Relaxed surfaces of MnNi3 (I4/mmm)

Miller indices refer to the conventional cell with roughly a = 3.5 Å, c = 7.1 Å. A slab's termination, or an adsorbate's site, needn't be the most stable one. Unless it was free, the lattice is the bulk crystal's, which may come from another functional.

A (112) slab (5 Mn and 15 Ni atoms, net moment 27.5 μB), relaxed in RPBE:
20
Lattice="4.4175 0 0 0 5.1183 0 0 0 22.6239" pbc="T T F"
Mn 1.486 2.559 7.05
Ni 1.498 0 7.189
Ni 3.694 1.247 7.199
Ni 3.694 3.872 7.199
Mn 0.001 0 9.247
Ni 2.202 1.293 9.228
Ni 0.005 2.559 9.196
Ni 2.202 3.825 9.228
Ni 2.935 0 11.312
Ni 0.726 1.288 11.312
Mn 2.935 2.559 11.312
Ni 0.726 3.831 11.312
Mn 1.452 0 13.377
Ni 3.668 1.293 13.396
Ni 1.447 2.559 13.428
Ni 3.668 3.825 13.396
Ni 4.372 0 15.435
Ni 2.176 1.247 15.425
Ni 2.176 3.872 15.425
Mn 4.383 2.559 15.573

A (112) slab with C added as an adsorbate (1 C, 10 Mn and 30 Ni atoms, net moment 52.3 μB), relaxed in RPBE with the first 24 atoms held:
41
Lattice="4.4175 5.1183 0 -4.4175 5.1183 0 0 0 22.6239" pbc="T T F"
Mn 1.486 2.559 5.8
Mn 1.486 7.677 5.8
Ni -0.724 1.247 5.949
Ni -0.724 3.872 5.949
Ni -2.919 5.118 5.939
Ni 1.498 5.118 5.939
Ni -0.724 6.365 5.949
Ni -0.724 8.99 5.949
Ni 0.005 2.559 7.946
Ni 0.005 7.677 7.946
Mn 0.001 0 7.997
Ni -2.216 3.825 7.978
Ni 2.202 3.825 7.978
Mn 0.001 5.118 7.997
Ni -2.216 6.412 7.978
Ni 2.202 6.412 7.978
Ni 0.726 1.288 10.062
Mn -1.483 2.559 10.062
Ni 0.726 3.831 10.062
Ni -1.483 5.118 10.062
Ni 2.935 5.118 10.062
Ni 0.726 6.406 10.062
Mn -1.483 7.677 10.062
Ni 0.726 8.949 10.062
Ni -0.737 1.285 12.139
Ni 1.459 2.559 12.141
Ni -0.737 3.834 12.139
Mn -2.96 5.121 12.132
Mn 1.458 5.115 12.132
Ni -0.741 6.407 12.154
Ni 1.462 7.677 12.176
Ni -0.741 8.948 12.154
Mn -0.133 2.559 14.244
Ni -2.23 3.877 14.171
Ni 2.232 3.905 14.243
Ni -0.023 5.113 14.188
Ni 4.395 5.124 14.188
Ni -2.185 6.332 14.243
Ni 2.188 6.36 14.171
Mn 0.019 7.677 14.321
C 1.434 2.559 15.133

A (112) slab with C added as an adsorbate (1 C, 10 Mn and 30 Ni atoms, net moment 52.5 μB), relaxed in RPBE with the first 24 atoms held:
41
Lattice="4.4175 5.1183 0 -4.4175 5.1183 0 0 0 22.6239" pbc="T T F"
Mn 1.486 2.559 5.8
Mn 1.486 7.677 5.8
Ni -0.724 1.247 5.949
Ni -0.724 3.872 5.949
Ni -2.919 5.118 5.939
Ni 1.498 5.118 5.939
Ni -0.724 6.365 5.949
Ni -0.724 8.99 5.949
Ni 0.005 2.559 7.946
Ni 0.005 7.677 7.946
Mn 0.001 0 7.997
Ni -2.216 3.825 7.978
Ni 2.202 3.825 7.978
Mn 0.001 5.118 7.997
Ni -2.216 6.412 7.978
Ni 2.202 6.412 7.978
Ni 0.726 1.288 10.062
Mn -1.483 2.559 10.062
Ni 0.726 3.831 10.062
Ni -1.483 5.118 10.062
Ni 2.935 5.118 10.062
Ni 0.726 6.406 10.062
Mn -1.483 7.677 10.062
Ni 0.726 8.949 10.062
Ni -0.748 1.285 12.15
Ni -0.747 3.82 12.14
Mn -2.964 5.117 12.134
Mn 1.452 5.116 12.126
Ni -0.744 8.938 12.134
Ni 1.445 2.553 12.173
Ni -0.745 6.408 12.155
Ni 1.451 7.676 12.167
Ni -2.198 3.85 14.25
Ni 2.154 3.85 14.161
Ni -0.026 5.115 14.176
Ni 2.159 6.348 14.166
Ni -2.227 6.376 14.176
Mn -0.027 2.557 14.306
Ni 4.313 5.126 14.264
Mn -0.074 7.625 14.329
C 0.744 9.016 15.242

A (112) slab with O added as an adsorbate (10 Mn, 30 Ni and 1 O atoms, net moment 53.1 μB), relaxed in RPBE with the first 24 atoms held:
41
Lattice="4.4175 5.1183 0 -4.4175 5.1183 0 0 0 22.6239" pbc="T T F"
Mn 1.486 2.559 5.8
Mn 1.486 7.677 5.8
Ni -0.724 1.247 5.949
Ni -0.724 3.872 5.949
Ni -2.919 5.118 5.939
Ni 1.498 5.118 5.939
Ni -0.724 6.365 5.949
Ni -0.724 8.99 5.949
Ni 0.005 2.559 7.946
Ni 0.005 7.677 7.946
Mn 0.001 0 7.997
Ni -2.216 3.825 7.978
Ni 2.202 3.825 7.978
Mn 0.001 5.118 7.997
Ni -2.216 6.412 7.978
Ni 2.202 6.412 7.978
Ni 0.726 1.288 10.062
Mn -1.483 2.559 10.062
Ni 0.726 3.831 10.062
Ni -1.483 5.118 10.062
Ni 2.935 5.118 10.062
Ni 0.726 6.406 10.062
Mn -1.483 7.677 10.062
Ni 0.726 8.949 10.062
Ni -0.745 1.303 12.136
Ni -0.739 3.822 12.146
Mn -2.962 5.122 12.144
Mn 1.448 5.123 12.108
Ni 1.456 2.561 12.17
Ni -0.762 6.411 12.159
Ni 1.443 7.683 12.157
Ni -0.735 8.971 12.162
Ni 2.174 3.912 14.142
Ni 2.152 6.381 14.14
Ni -2.196 3.815 14.153
Ni -0.035 5.101 14.157
Mn -0.02 2.574 14.331
Ni 4.36 5.091 14.277
Ni -2.207 6.363 14.264
Mn -0.038 7.67 14.28
O 0.713 1.269 15.391

A (112) slab with O added as an adsorbate (10 Mn, 30 Ni and 1 O atoms, net moment 53.1 μB), relaxed in RPBE with the first 24 atoms held:
41
Lattice="4.4175 5.1183 0 -4.4175 5.1183 0 0 0 22.6239" pbc="T T F"
Mn 1.486 2.559 5.8
Mn 1.486 7.677 5.8
Ni -0.724 1.247 5.949
Ni -0.724 3.872 5.949
Ni -2.919 5.118 5.939
Ni 1.498 5.118 5.939
Ni -0.724 6.365 5.949
Ni -0.724 8.99 5.949
Ni 0.005 2.559 7.946
Ni 0.005 7.677 7.946
Mn 0.001 0 7.997
Ni -2.216 3.825 7.978
Ni 2.202 3.825 7.978
Mn 0.001 5.118 7.997
Ni -2.216 6.412 7.978
Ni 2.202 6.412 7.978
Ni 0.726 1.288 10.062
Mn -1.483 2.559 10.062
Ni 0.726 3.831 10.062
Ni -1.483 5.118 10.062
Ni 2.935 5.118 10.062
Ni 0.726 6.406 10.062
Mn -1.483 7.677 10.062
Ni 0.726 8.949 10.062
Ni -0.751 1.295 12.125
Mn -2.958 5.128 12.14
Mn 1.439 5.117 12.128
Ni -0.751 6.417 12.112
Ni -0.745 8.94 12.146
Ni 1.453 2.545 12.18
Ni -0.734 3.846 12.167
Ni 1.442 7.678 12.166
Ni 2.181 3.911 14.14
Ni 2.218 6.383 14.141
Ni -2.271 3.83 14.156
Ni 4.382 5.113 14.163
Mn -0.024 2.548 14.285
Ni -0.025 5.082 14.277
Ni -2.266 6.364 14.279
Mn -0.019 7.725 14.312
O -0.732 6.419 15.366
